Relaxed structures from a DFT study of N at the coincidence interface of Mo(110) with TiN(001)

They can include metastable forms and reference structures, such as a clean host or a free molecule. Learned potentials proposed many of the starting structures, and made any amorphous part.

A periodic cell (Mo69N41Ti40), relaxed in r2SCAN with the first 32 atoms held:
150
Lattice="8.1857 0 0 1.819 10.29 0 0 0 22.2019" pbc="T T T"
N 4.09 0.006 18.455
N 6.087 2.063 18.514
N 3.911 8.24 18.514
N 8.182 0.006 18.633
Ti 6.169 0.065 18.627
Ti 4.034 2.012 18.583
Ti 6.021 4.099 18.626
Ti 3.978 6.204 18.626
Ti 5.964 8.291 18.583
Ti 3.829 10.238 18.627
N 2.019 2.012 18.674
Ti 8.172 2.114 18.725
N 4.009 4.093 18.707
N 8.087 4.115 18.713
Ti 1.993 4.153 18.685
N 1.911 6.188 18.713
N 5.989 6.21 18.707
Ti 8.005 6.15 18.685
Ti 1.826 8.189 18.725
N 7.979 8.291 18.674
Mo 4.085 3.926 20.912
Mo 5.914 6.377 20.912
Mo 2.296 1.406 21.02
Mo 7.702 8.897 21.02
Mo 7.676 1.219 21.227
Mo 5.025 1.287 21.184
Mo 6.89 3.856 21.203
Mo 3.109 6.447 21.203
Mo 4.973 9.016 21.184
Mo 2.322 9.084 21.227
Mo 1.296 3.853 21.275
Mo 8.702 6.45 21.275
Mo 3.172 2.576 1.117
Mo 5.877 2.551 1.106
Mo 4.996 5.121 1.106
Mo 4.114 7.691 1.103
Mo 6.817 7.666 1.121
Mo 5.906 10.265 1.071
Mo 1.366 0.012 1.169
Mo 0.454 2.523 1.175
Mo 2.299 5.118 1.161
Mo 7.693 5.128 1.161
Mo 9.536 7.715 1.18
Mo 8.626 10.222 1.161
Mo 2.28 1.226 3.361
Mo 4.99 1.233 3.362
Mo 7.71 1.232 3.372
Mo 1.35 3.803 3.38
Mo 4.09 3.805 3.364
Mo 6.805 3.81 3.373
Mo 3.175 6.381 3.375
Mo 5.893 6.381 3.369
Mo 8.625 6.38 3.384
Mo 2.279 8.945 3.379
Mo 5.002 8.945 3.366
Mo 7.71 8.947 3.366
Mo 0.457 2.479 5.57
Mo 3.185 2.493 5.606
Mo 5.895 2.481 5.568
Mo 2.256 5.058 5.585
Mo 4.986 5.056 5.608
Mo 7.701 5.076 5.618
Mo 4.09 7.625 5.606
Mo 6.796 7.63 5.62
Mo 9.504 7.623 5.625
Mo 3.172 10.2 5.58
Mo 5.902 10.209 5.575
Mo 8.622 10.195 5.6
Mo 7.728 1.139 7.784
Mo 2.275 1.183 7.804
Mo 1.354 3.705 7.804
Mo 6.894 3.699 7.768
Mo 4.111 3.761 7.822
Mo 3.049 6.267 7.758
Mo 2.257 8.928 7.842
Mo 4.935 8.881 7.816
Mo 7.681 8.885 7.816
Mo 5.003 1.186 7.872
Mo 5.907 6.285 7.939
Mo 8.621 6.32 7.899
Mo 6.432 0.094 9.985
Mo 3.677 2.131 9.991
Mo 8.311 2.405 9.973
Mo 5.794 4.17 9.985
N 5.991 6.232 10.019
Mo 1.562 7.968 10.046
Mo 6.246 8.275 10.007
Mo 3.649 10.038 9.97
Mo 2.16 4.506 10.072
Mo 3.923 6.562 10.075
Ti 4.086 0.048 12.006
Ti 8.178 0.051 12.101
Ti 1.982 2.121 12.119
Ti 6.091 2.133 12.069
Ti 3.997 4.187 12.137
Ti 6.04 6.226 12.067
N 2.03 0.049 12.168
N 6.141 0.078 12.159
N 4.024 2.106 12.161
N 8.141 2.141 12.166
N 1.954 4.197 12.217
N 6.043 4.178 12.193
Ti 8.088 4.222 12.172
N 1.835 8.287 12.229
Ti 3.891 8.294 12.158
N 5.963 8.291 12.2
Ti 7.991 8.28 12.237
Ti 1.879 6.24 12.255
N 3.968 6.241 12.251
N 8.034 6.233 12.293
N 4.087 0.043 14.233
Ti 2.039 0.041 14.269
N 8.177 0.05 14.282
Ti 6.133 0.065 14.271
N 1.994 2.101 14.298
Ti 4.039 2.09 14.27
N 6.088 2.108 14.255
Ti 8.137 2.105 14.275
Ti 1.954 4.16 14.323
N 3.997 4.155 14.32
Ti 6.043 4.156 14.328
N 8.09 4.156 14.319
Ti 3.969 6.216 14.335
N 6.002 6.216 14.348
Ti 1.854 8.279 14.335
N 3.907 8.273 14.297
Ti 5.952 8.28 14.323
N 7.998 8.282 14.339
N 1.908 6.218 14.361
Ti 8.035 6.217 14.398
N 2.039 0.026 16.441
Ti 4.086 0.029 16.44
N 6.138 0.029 16.442
N 4.043 2.08 16.438
Ti 6.1 2.075 16.448
Ti 8.183 0.03 16.484
Ti 1.988 2.075 16.498
N 8.139 2.079 16.472
N 1.951 4.134 16.517
Ti 3.994 4.13 16.523
N 6.047 4.139 16.484
Ti 8.098 4.127 16.49
Ti 1.901 6.203 16.497
N 3.952 6.194 16.494
Ti 6.004 6.201 16.534
N 1.857 8.263 16.501
Ti 3.897 8.265 16.452
N 5.953 8.26 16.456
Ti 8.008 8.269 16.485
N 8.047 6.199 16.55

A slab (Mo69N40Ti40), relaxed in r2SCAN with the first 32 atoms held:
149
Lattice="8.1857 0 0 1.819 10.29 0 0 0 33.25" pbc="T T F"
N 4.089 0.005 12.863
N 6.086 2.062 12.922
N 3.911 8.238 12.922
N 8.182 0.005 13.041
Ti 6.168 0.064 13.035
Ti 4.034 2.011 12.991
Ti 6.02 4.098 13.034
Ti 3.977 6.202 13.034
Ti 5.963 8.289 12.991
Ti 3.829 10.236 13.035
N 2.019 2.01 13.082
Ti 8.172 2.113 13.133
N 4.009 4.092 13.115
N 8.086 4.113 13.121
Ti 1.993 4.152 13.093
Ti 8.005 6.148 13.093
N 1.911 6.187 13.121
N 5.988 6.208 13.115
Ti 1.825 8.187 13.133
N 7.979 8.29 13.082
Mo 4.084 3.925 15.32
Mo 5.913 6.376 15.32
Mo 2.296 1.404 15.428
Mo 7.701 8.896 15.428
Mo 7.676 1.217 15.636
Mo 5.024 1.285 15.592
Mo 6.889 3.854 15.611
Mo 3.108 6.446 15.611
Mo 4.973 9.015 15.592
Mo 2.321 9.083 15.636
Mo 1.295 3.851 15.683
Mo 8.702 6.449 15.683
N 2.042 0.005 6.499
N 6.136 0.005 6.499
N 4.043 2.067 6.505
N 8.138 2.067 6.509
N 1.952 4.123 6.532
N 6.045 4.124 6.524
N 3.952 6.176 6.524
N 8.045 6.177 6.532
N 1.859 8.233 6.509
N 5.954 8.234 6.505
Ti 4.089 0.005 6.669
Ti 8.182 0.005 6.69
Ti 1.997 2.068 6.703
Ti 6.091 2.07 6.686
Ti 3.998 4.125 6.713
Ti 8.091 4.125 6.714
Ti 1.906 6.175 6.714
Ti 5.999 6.175 6.713
Ti 3.906 8.231 6.686
Ti 8 8.232 6.703
Ti 2.038 0.005 8.713
N 4.089 0.005 8.677
Ti 6.14 0.006 8.713
N 8.182 0.005 8.716
N 1.997 2.065 8.735
Ti 4.042 2.066 8.722
N 6.092 2.065 8.701
Ti 8.14 2.064 8.722
Ti 1.952 4.121 8.746
Ti 6.044 4.125 8.739
N 8.091 4.122 8.747
N 1.906 6.178 8.747
Ti 3.953 6.175 8.739
Ti 8.045 6.179 8.746
Ti 1.857 8.236 8.722
N 3.905 8.235 8.701
Ti 5.955 8.234 8.723
N 8 8.235 8.735
N 3.998 4.122 8.752
N 5.999 6.178 8.752
Ti 4.089 0.005 10.831
Ti 6.102 2.06 10.843
Ti 3.895 8.24 10.843
N 2.038 0.005 10.872
N 6.14 0.005 10.872
Ti 8.182 0.005 10.861
Ti 1.989 2.057 10.88
N 4.042 2.064 10.872
N 8.141 2.062 10.905
N 1.951 4.12 10.932
Ti 3.994 4.117 10.909
N 6.046 4.125 10.903
Ti 8.098 4.114 10.885
Ti 1.899 6.187 10.885
N 3.951 6.176 10.903
Ti 6.003 6.183 10.909
N 8.047 6.18 10.932
N 1.856 8.238 10.905
N 5.955 8.236 10.872
Ti 8.008 8.243 10.879
Mo 4.089 0.005 17.676
Mo 3.177 2.602 17.729
Mo 5.881 2.581 17.716
Mo 4.999 5.151 17.712
Mo 4.116 7.72 17.716
Mo 6.82 7.699 17.729
Mo 1.365 0.047 17.775
Mo 0.461 2.553 17.79
Mo 2.303 5.143 17.769
Mo 7.694 5.158 17.769
Mo 9.537 7.748 17.79
Mo 8.632 10.254 17.775
Mo 2.295 1.284 19.977
Mo 4.999 1.294 19.973
Mo 7.708 1.295 19.984
Mo 1.352 3.864 19.978
Mo 4.097 3.861 19.971
Mo 6.812 3.867 19.976
Mo 3.186 6.434 19.976
Mo 5.901 6.441 19.971
Mo 8.646 6.437 19.979
Mo 2.289 9.007 19.984
Mo 4.998 9.007 19.973
Mo 7.703 9.018 19.977
Mo 1.355 0.013 22.201
Mo 4.089 0.006 22.239
Mo 6.823 -0.001 22.201
Mo 3.168 2.578 22.196
Mo 5.887 2.564 22.213
Mo 8.637 2.576 22.194
Mo 7.713 5.144 22.202
Mo 2.284 5.158 22.202
Mo 4.999 5.151 22.212
Mo 4.11 7.738 22.213
Mo 6.829 7.724 22.196
Mo 9.546 7.726 22.194
Mo 2.293 1.284 24.439
Mo 4.991 1.287 24.428
Mo 7.698 1.315 24.41
Mo 4.12 3.847 24.448
Mo 1.352 3.875 24.403
Mo 8.645 6.427 24.403
Mo 5.877 6.455 24.447
Mo 2.299 8.987 24.41
Mo 5.007 9.015 24.429
Mo 7.705 9.018 24.44
Mo 6.807 3.857 24.453
Mo 3.19 6.445 24.453
Mo 4.999 5.15 26.432
Mo 1.18 0.119 26.548
Mo 2.259 5.106 26.519
Mo 7.739 5.197 26.52
Mo 8.817 10.183 26.548
Mo 0.555 2.529 26.567
Mo 3.001 2.717 26.557
Mo 6.997 7.584 26.558
Mo 9.442 7.773 26.568

A slab (Mo70N41Ti40), relaxed in r2SCAN with the first 32 atoms held:
151
Lattice="8.1857 0 0 1.819 10.29 0 0 0 33.25" pbc="T T F"
N 4.089 0.005 12.863
N 6.086 2.062 12.922
N 3.911 8.238 12.922
N 8.182 0.005 13.041
Ti 6.168 0.064 13.035
Ti 4.034 2.011 12.991
Ti 6.02 4.098 13.034
Ti 3.977 6.202 13.034
Ti 5.963 8.289 12.991
Ti 3.829 10.236 13.035
N 2.019 2.01 13.082
Ti 8.172 2.113 13.133
N 4.009 4.092 13.115
N 8.086 4.113 13.121
Ti 1.993 4.152 13.093
Ti 8.005 6.148 13.093
N 1.911 6.187 13.121
N 5.988 6.208 13.115
Ti 1.825 8.187 13.133
N 7.979 8.29 13.082
Mo 4.084 3.924 15.32
Mo 5.913 6.376 15.32
Mo 2.296 1.404 15.428
Mo 7.701 8.896 15.428
Mo 7.676 1.217 15.636
Mo 5.024 1.285 15.592
Mo 6.889 3.854 15.612
Mo 3.108 6.446 15.612
Mo 4.973 9.015 15.592
Mo 2.321 9.083 15.636
Mo 1.295 3.851 15.683
Mo 8.702 6.449 15.683
N 2.042 0.005 6.498
N 6.136 0.004 6.498
N 4.044 2.066 6.505
N 8.138 2.067 6.509
N 1.952 4.123 6.532
N 6.045 4.124 6.524
N 3.952 6.176 6.524
N 8.045 6.177 6.532
N 1.859 8.233 6.509
N 5.954 8.233 6.505
Ti 4.089 0.005 6.669
Ti 8.182 0.005 6.69
Ti 1.997 2.067 6.703
Ti 6.091 2.069 6.685
Ti 3.998 4.124 6.712
Ti 8.091 4.125 6.714
Ti 1.906 6.175 6.714
Ti 5.999 6.175 6.712
Ti 3.906 8.23 6.685
Ti 8 8.232 6.703
Ti 2.038 0.004 8.713
N 4.089 0.005 8.677
Ti 6.14 0.005 8.713
N 8.182 0.005 8.716
N 1.997 2.064 8.735
Ti 4.042 2.065 8.722
N 6.092 2.064 8.7
Ti 8.14 2.064 8.722
Ti 1.952 4.12 8.746
Ti 6.044 4.124 8.739
N 8.092 4.122 8.747
N 1.906 6.178 8.747
Ti 3.953 6.175 8.739
Ti 8.045 6.179 8.746
Ti 1.858 8.236 8.722
N 3.905 8.235 8.701
Ti 5.955 8.234 8.722
N 8.001 8.235 8.735
N 3.998 4.122 8.752
N 6 6.178 8.751
Ti 4.089 0.005 10.831
Ti 6.102 2.059 10.843
Ti 3.895 8.24 10.843
N 2.038 0.005 10.871
N 6.14 0.005 10.872
Ti 8.182 0.005 10.862
Ti 1.989 2.057 10.879
N 4.042 2.064 10.872
N 8.141 2.062 10.904
N 1.951 4.12 10.932
Ti 3.995 4.117 10.909
N 6.047 4.124 10.903
Ti 8.098 4.113 10.885
Ti 1.9 6.186 10.885
N 3.951 6.175 10.903
Ti 6.003 6.183 10.907
N 8.047 6.179 10.932
N 1.856 8.238 10.904
N 5.956 8.236 10.872
Ti 8.008 8.243 10.879
Mo 4.09 0.008 17.675
Mo 3.177 2.604 17.731
Mo 5.883 2.584 17.711
Mo 5 5.152 17.713
Mo 4.118 7.721 17.712
Mo 6.819 7.7 17.724
Mo 1.367 0.048 17.777
Mo 0.459 2.553 17.788
Mo 2.304 5.142 17.768
Mo 7.7 5.159 17.769
Mo 9.538 7.749 17.789
Mo 8.63 10.256 17.779
Mo 2.291 1.29 19.976
Mo 4.994 1.294 19.978
Mo 7.712 1.298 19.984
Mo 1.356 3.868 19.986
Mo 4.105 3.857 19.972
Mo 6.814 3.864 19.975
Mo 3.182 6.435 19.971
Mo 5.905 6.442 19.968
Mo 8.635 6.442 19.97
Mo 2.288 9.01 19.984
Mo 5.001 9.009 19.972
Mo 7.709 9.02 19.974
Mo 1.36 0.013 22.204
Mo 4.097 0.022 22.233
Mo 6.827 0.004 22.198
Mo 3.172 2.59 22.194
Mo 5.903 2.558 22.228
Mo 8.638 2.573 22.213
Mo 4.988 5.146 22.201
Mo 7.715 5.141 22.207
Mo 2.274 5.159 22.186
Mo 4.114 7.739 22.199
Mo 6.82 7.73 22.203
Mo 9.545 7.726 22.205
Mo 2.284 1.288 24.445
Mo 4.993 1.313 24.43
Mo 1.356 3.873 24.436
Mo 4.133 3.852 24.421
Mo 6.822 3.864 24.44
Mo 3.184 6.429 24.439
Mo 5.913 6.441 24.44
Mo 8.629 6.446 24.429
Mo 2.282 8.985 24.387
Mo 7.719 1.292 24.471
Mo 4.983 9.015 24.473
Mo 7.709 9.037 24.456
Mo 2.298 5.122 26.535
Mo 5.009 5.123 26.505
Mo 7.727 5.222 26.53
Mo 4.081 7.653 26.535
Mo 6.8 7.679 26.523
Mo 8.795 10.173 26.546
Mo 1.325 0.022 26.648
Mo 3.034 2.623 26.603
Mo 8.645 2.654 26.564
Mo 9.542 7.786 26.55
N 1.841 1.545 27.7

A slab (Mo70N41Ti40), relaxed in r2SCAN with the first 32 atoms held:
151
Lattice="8.1857 0 0 1.819 10.29 0 0 0 33.25" pbc="T T F"
N 4.089 0.005 12.863
N 6.086 2.062 12.922
N 3.911 8.238 12.922
N 8.182 0.005 13.041
Ti 6.168 0.064 13.035
Ti 4.034 2.011 12.991
Ti 6.02 4.098 13.034
Ti 3.977 6.202 13.034
Ti 5.963 8.289 12.991
Ti 3.829 10.236 13.035
N 2.019 2.01 13.082
Ti 8.172 2.113 13.133
N 4.009 4.092 13.115
N 8.086 4.113 13.121
Ti 1.993 4.152 13.093
Ti 8.005 6.148 13.093
N 1.911 6.187 13.121
N 5.988 6.208 13.115
Ti 1.825 8.187 13.133
N 7.979 8.29 13.082
Mo 4.084 3.924 15.32
Mo 5.913 6.376 15.32
Mo 2.296 1.404 15.428
Mo 7.701 8.896 15.428
Mo 7.676 1.217 15.636
Mo 5.024 1.285 15.592
Mo 6.889 3.854 15.612
Mo 3.108 6.446 15.612
Mo 4.973 9.015 15.592
Mo 2.321 9.083 15.636
Mo 1.295 3.851 15.683
Mo 8.702 6.449 15.683
N 2.042 0.005 6.498
N 6.136 0.005 6.498
N 4.044 2.067 6.505
N 8.138 2.067 6.509
N 1.952 4.123 6.532
N 6.045 4.124 6.524
N 3.952 6.176 6.524
N 8.045 6.177 6.532
N 1.859 8.233 6.509
N 5.954 8.233 6.505
Ti 4.089 0.005 6.669
Ti 8.182 0.005 6.69
Ti 1.997 2.068 6.702
Ti 6.091 2.069 6.685
Ti 3.998 4.125 6.712
Ti 8.091 4.125 6.714
Ti 1.906 6.175 6.714
Ti 5.999 6.176 6.712
Ti 3.906 8.231 6.685
Ti 8 8.232 6.703
Ti 2.038 0.005 8.713
N 4.089 0.005 8.676
Ti 6.14 0.005 8.713
N 8.182 0.005 8.716
N 1.997 2.065 8.735
Ti 4.042 2.066 8.722
N 6.092 2.065 8.701
Ti 8.14 2.064 8.722
Ti 1.952 4.121 8.746
Ti 6.044 4.125 8.739
N 8.092 4.122 8.747
N 1.906 6.178 8.747
Ti 3.953 6.175 8.739
Ti 8.045 6.179 8.746
Ti 1.857 8.236 8.722
N 3.905 8.235 8.701
Ti 5.955 8.235 8.722
N 8.001 8.235 8.735
N 3.998 4.122 8.752
N 6 6.178 8.751
Ti 4.089 0.005 10.83
Ti 6.102 2.06 10.843
Ti 3.895 8.24 10.843
N 2.038 0.005 10.871
N 6.14 0.005 10.872
Ti 8.182 0.005 10.862
Ti 1.989 2.057 10.879
N 4.042 2.064 10.872
N 8.141 2.062 10.904
N 1.951 4.12 10.932
Ti 3.995 4.117 10.909
N 6.047 4.125 10.903
Ti 8.098 4.113 10.886
Ti 1.9 6.186 10.885
N 3.951 6.176 10.903
Ti 6.003 6.183 10.908
N 8.047 6.18 10.932
N 1.856 8.238 10.904
N 5.956 8.236 10.872
Ti 8.008 8.243 10.879
Mo 4.091 0.007 17.675
Mo 3.175 2.605 17.73
Mo 5.882 2.584 17.71
Mo 5 5.151 17.713
Mo 4.12 7.72 17.713
Mo 6.822 7.697 17.727
Mo 1.367 0.048 17.775
Mo 0.46 2.553 17.786
Mo 2.303 5.143 17.77
Mo 7.698 5.157 17.772
Mo 9.539 7.747 17.789
Mo 8.633 10.255 17.777
Mo 2.289 1.288 19.974
Mo 4.992 1.292 19.968
Mo 7.708 1.295 19.983
Mo 1.355 3.866 19.986
Mo 4.105 3.855 19.974
Mo 6.815 3.862 19.979
Mo 3.185 6.429 19.972
Mo 5.9 6.436 19.973
Mo 8.639 6.442 19.979
Mo 2.292 9.002 19.982
Mo 5.002 9.003 19.97
Mo 7.705 9.014 19.971
Mo 1.368 0.012 22.204
Mo 4.1 0.02 22.233
Mo 3.159 2.586 22.198
Mo 5.89 2.558 22.227
Mo 8.631 2.581 22.212
Mo 4.998 5.142 22.212
Mo 7.706 5.138 22.204
Mo 2.281 5.154 22.192
Mo 1.369 7.723 22.192
Mo 4.119 7.734 22.213
Mo 6.825 7.725 22.206
Mo 8.649 10.285 22.182
Mo 4.982 1.267 24.389
Mo 7.714 1.278 24.41
Mo 4.082 3.825 24.44
Mo 1.323 3.884 24.42
Mo 8.663 6.467 24.415
Mo 2.297 9.013 24.403
Mo 7.717 9.028 24.445
Mo 2.276 1.298 24.466
Mo 6.792 3.84 24.483
Mo 3.207 6.431 24.457
Mo 5.929 6.426 24.461
Mo 5.002 9.02 24.469
Mo 8.489 2.649 26.493
Mo 5.121 4.992 26.499
Mo 4.05 7.653 26.521
Mo 6.811 7.748 26.522
Mo 1.281 0.047 26.558
Mo 2.937 2.683 26.569
Mo 2.336 5.102 26.567
Mo 7.907 5.433 26.609
Mo 1.386 7.813 26.585
Mo 8.886 10.188 26.607
N 6.762 3.786 26.726

A slab (Mo70N41Ti40), relaxed in r2SCAN with the first 32 atoms held:
151
Lattice="8.1857 0 0 1.819 10.29 0 0 0 33.25" pbc="T T F"
N 4.089 0.005 12.863
N 6.086 2.062 12.922
N 3.911 8.238 12.922
N 8.182 0.005 13.041
Ti 6.168 0.064 13.035
Ti 4.034 2.011 12.991
Ti 6.02 4.098 13.034
Ti 3.977 6.202 13.034
Ti 5.963 8.289 12.991
Ti 3.829 10.236 13.035
N 2.019 2.01 13.082
Ti 8.172 2.113 13.133
N 4.009 4.092 13.115
N 8.086 4.113 13.121
Ti 1.993 4.152 13.093
Ti 8.005 6.148 13.093
N 1.911 6.187 13.121
N 5.988 6.208 13.115
Ti 1.825 8.187 13.133
N 7.979 8.29 13.082
Mo 4.084 3.924 15.32
Mo 5.913 6.376 15.32
Mo 2.296 1.404 15.428
Mo 7.701 8.896 15.428
Mo 7.676 1.217 15.636
Mo 5.024 1.285 15.592
Mo 6.889 3.854 15.612
Mo 3.108 6.446 15.612
Mo 4.973 9.015 15.592
Mo 2.321 9.083 15.636
Mo 1.295 3.851 15.683
Mo 8.702 6.449 15.683
N 2.042 0.005 6.498
N 6.136 0.005 6.498
N 4.043 2.067 6.505
N 8.138 2.067 6.509
N 1.952 4.123 6.532
N 6.045 4.124 6.524
N 3.952 6.176 6.524
N 8.045 6.177 6.532
N 1.859 8.233 6.509
N 5.954 8.233 6.505
Ti 4.089 0.005 6.669
Ti 8.182 0.005 6.69
Ti 1.997 2.068 6.703
Ti 6.091 2.069 6.685
Ti 3.998 4.125 6.713
Ti 8.091 4.125 6.714
Ti 1.906 6.175 6.714
Ti 5.999 6.176 6.712
Ti 3.906 8.23 6.685
Ti 8 8.232 6.703
Ti 2.038 0.005 8.713
N 4.089 0.005 8.677
Ti 6.14 0.005 8.713
N 8.182 0.005 8.716
N 1.997 2.065 8.735
Ti 4.042 2.066 8.722
N 6.092 2.065 8.701
Ti 8.14 2.064 8.722
Ti 1.952 4.121 8.746
Ti 6.044 4.125 8.739
N 8.092 4.122 8.747
N 1.906 6.178 8.747
Ti 3.953 6.175 8.739
Ti 8.045 6.179 8.746
Ti 1.857 8.236 8.722
N 3.905 8.235 8.701
Ti 5.956 8.234 8.722
N 8.001 8.235 8.735
N 3.998 4.122 8.751
N 6 6.178 8.752
Ti 4.089 0.005 10.83
Ti 6.102 2.06 10.843
Ti 3.895 8.24 10.843
N 2.038 0.005 10.872
N 6.14 0.005 10.871
Ti 8.182 0.005 10.862
Ti 1.989 2.057 10.879
N 4.042 2.064 10.872
N 8.141 2.062 10.904
N 1.95 4.12 10.932
Ti 3.994 4.117 10.907
N 6.046 4.124 10.903
Ti 8.098 4.113 10.885
Ti 1.899 6.186 10.885
N 3.951 6.176 10.903
Ti 6.003 6.183 10.909
N 8.047 6.18 10.931
N 1.856 8.238 10.904
N 5.956 8.236 10.872
Ti 8.008 8.243 10.88
Mo 4.089 -0.001 17.675
Mo 3.176 2.599 17.725
Mo 5.879 2.577 17.714
Mo 4.996 5.146 17.71
Mo 4.114 7.716 17.712
Mo 6.819 7.691 17.734
Mo 1.366 0.043 17.781
Mo 0.458 2.55 17.788
Mo 2.299 5.141 17.771
Mo 7.693 5.153 17.769
Mo 9.536 7.744 17.789
Mo 8.631 10.251 17.777
Mo 2.286 1.275 19.97
Mo 4.991 1.29 19.97
Mo 7.7 1.289 19.984
Mo 1.357 3.852 19.975
Mo 4.095 3.857 19.973
Mo 6.81 3.864 19.966
Mo 3.184 6.428 19.976
Mo 5.896 6.442 19.972
Mo 8.648 6.428 19.988
Mo 2.285 9 19.991
Mo 5 9.001 19.974
Mo 7.705 9.006 19.979
Mo 3.174 2.575 22.198
Mo 5.884 2.562 22.215
Mo 8.624 2.577 22.194
Mo 4.998 5.137 22.199
Mo 7.732 5.136 22.194
Mo 2.29 5.15 22.218
Mo 4.101 7.732 22.235
Mo 6.83 7.721 22.186
Mo 9.548 7.713 22.208
Mo 3.159 10.279 22.186
Mo 5.894 10.272 22.232
Mo 8.625 10.289 22.204
Mo 2.244 1.236 24.383
Mo 7.684 1.294 24.422
Mo 1.361 3.822 24.445
Mo 4.086 3.854 24.447
Mo 6.808 3.885 24.445
Mo 8.672 6.416 24.424
Mo 5.927 6.472 24.387
Mo 2.272 8.989 24.443
Mo 7.718 9.011 24.442
Mo 4.976 1.285 24.457
Mo 3.194 6.42 24.459
Mo 4.994 8.999 24.47
Mo 3.068 2.171 26.53
Mo 5.878 2.691 26.506
Mo 2.294 5.017 26.506
Mo 5.103 5.534 26.535
Mo 6.825 0.004 26.561
Mo 0.443 2.507 26.574
Mo 7.727 5.2 26.576
Mo 9.528 7.702 26.564
Mo 1.042 0.095 26.65
Mo 7.128 7.61 26.655
N 4.085 3.853 26.857

A slab (Mo70N41Ti40), relaxed in r2SCAN with the first 32 atoms held:
151
Lattice="8.1857 0 0 1.819 10.29 0 0 0 33.25" pbc="T T F"
N 4.089 0.005 12.863
N 6.086 2.062 12.922
N 3.911 8.238 12.922
N 8.182 0.005 13.041
Ti 6.168 0.064 13.035
Ti 4.034 2.011 12.991
Ti 6.02 4.098 13.034
Ti 3.977 6.202 13.034
Ti 5.963 8.289 12.991
Ti 3.829 10.236 13.035
N 2.019 2.01 13.082
Ti 8.172 2.113 13.133
N 4.009 4.092 13.115
N 8.086 4.113 13.121
Ti 1.993 4.152 13.093
Ti 8.005 6.148 13.093
N 1.911 6.187 13.121
N 5.988 6.208 13.115
Ti 1.825 8.187 13.133
N 7.979 8.29 13.082
Mo 4.084 3.924 15.32
Mo 5.913 6.376 15.32
Mo 2.296 1.404 15.428
Mo 7.701 8.896 15.428
Mo 7.676 1.217 15.636
Mo 5.024 1.285 15.592
Mo 6.889 3.854 15.612
Mo 3.108 6.446 15.612
Mo 4.973 9.015 15.592
Mo 2.321 9.083 15.636
Mo 1.295 3.851 15.683
Mo 8.702 6.449 15.683
N 3.401 6.701 5.336
N 4.029 6.104 6.441
N 6.128 0.005 6.511
N 4.045 2.043 6.501
N 8.146 2.07 6.515
N 1.973 4.12 6.543
N 6.067 4.108 6.535
N 8.072 6.18 6.517
N 5.945 8.222 6.513
N 3.856 10.284 6.502
Ti 1.907 6.202 6.572
Ti 3.872 8.23 6.552
N 1.802 8.295 6.629
Ti 4.085 0.001 6.664
Ti 8.169 0.019 6.714
Ti 1.995 2.062 6.708
Ti 6.105 2.059 6.693
Ti 4.03 4.053 6.726
Ti 8.108 4.113 6.711
Ti 6.067 6.149 6.729
Ti 7.988 8.248 6.722
N 4.085 0.001 8.671
Ti 6.135 0.001 8.731
N 8.177 0.007 8.728
N 1.999 2.064 8.736
Ti 4.042 2.067 8.718
N 6.096 2.063 8.707
Ti 8.148 2.07 8.735
Ti 1.963 4.134 8.743
Ti 6.048 4.128 8.742
N 8.101 4.125 8.744
N 1.907 6.18 8.714
Ti 3.946 6.188 8.714
Ti 8.048 6.183 8.744
Ti 1.866 8.229 8.742
N 3.899 8.233 8.672
Ti 5.931 8.226 8.723
N 7.995 8.236 8.742
Ti 3.854 10.283 8.723
N 4.003 4.124 8.756
N 6 6.176 8.756
Ti 4.088 0 10.829
Ti 6.103 2.059 10.846
N 2.037 0.003 10.874
N 6.139 0.006 10.88
Ti 8.181 0.005 10.865
Ti 1.991 2.057 10.872
N 4.043 2.063 10.873
N 8.143 2.064 10.911
N 1.952 4.121 10.931
Ti 3.993 4.12 10.89
N 6.049 4.124 10.904
Ti 8.103 4.114 10.882
Ti 1.901 6.187 10.904
N 3.948 6.177 10.886
Ti 6.002 6.186 10.882
N 8.05 6.179 10.934
N 1.856 8.236 10.913
Ti 3.895 8.24 10.852
N 5.953 8.237 10.874
Ti 8.005 8.244 10.878
Mo 4.088 0.005 17.676
Mo 3.176 2.6 17.727
Mo 5.878 2.58 17.712
Mo 4.998 5.15 17.71
Mo 4.117 7.721 17.711
Mo 6.819 7.7 17.727
Mo 1.366 0.045 17.778
Mo 0.459 2.551 17.789
Mo 2.303 5.144 17.767
Mo 7.693 5.157 17.767
Mo 9.537 7.749 17.789
Mo 8.63 10.256 17.778
Mo 2.293 1.281 19.977
Mo 4.993 1.294 19.978
Mo 7.706 1.29 19.986
Mo 1.356 3.857 19.975
Mo 4.1 3.86 19.971
Mo 6.816 3.865 19.973
Mo 3.179 6.435 19.973
Mo 5.894 6.441 19.971
Mo 8.639 6.444 19.975
Mo 2.289 9.011 19.986
Mo 5.002 9.006 19.978
Mo 7.702 9.02 19.977
Mo 1.353 0.011 22.209
Mo 4.087 0.005 22.25
Mo 6.821 0 22.209
Mo 0.46 2.577 22.198
Mo 3.173 2.585 22.209
Mo 5.882 2.557 22.21
Mo 7.717 5.139 22.183
Mo 2.276 5.162 22.184
Mo 4.997 5.151 22.194
Mo 4.112 7.744 22.211
Mo 6.821 7.716 22.21
Mo 9.534 7.723 22.198
Mo 2.28 1.272 24.447
Mo 7.69 1.314 24.428
Mo 1.337 3.867 24.418
Mo 4.103 3.856 24.436
Mo 6.823 3.876 24.382
Mo 3.17 6.425 24.383
Mo 5.889 6.444 24.437
Mo 8.656 6.434 24.418
Mo 2.303 8.987 24.428
Mo 7.713 9.029 24.448
Mo 4.989 1.313 24.472
Mo 5.003 8.987 24.472
Mo 3.043 2.576 26.507
Mo 8.607 2.616 26.514
Mo 1.384 7.685 26.515
Mo 6.953 7.723 26.511
Mo 1.164 0.109 26.577
Mo 2.331 5.089 26.559
Mo 7.662 5.212 26.559
Mo 8.829 10.194 26.577
Mo 5.406 4.017 26.748
Mo 4.587 6.286 26.75
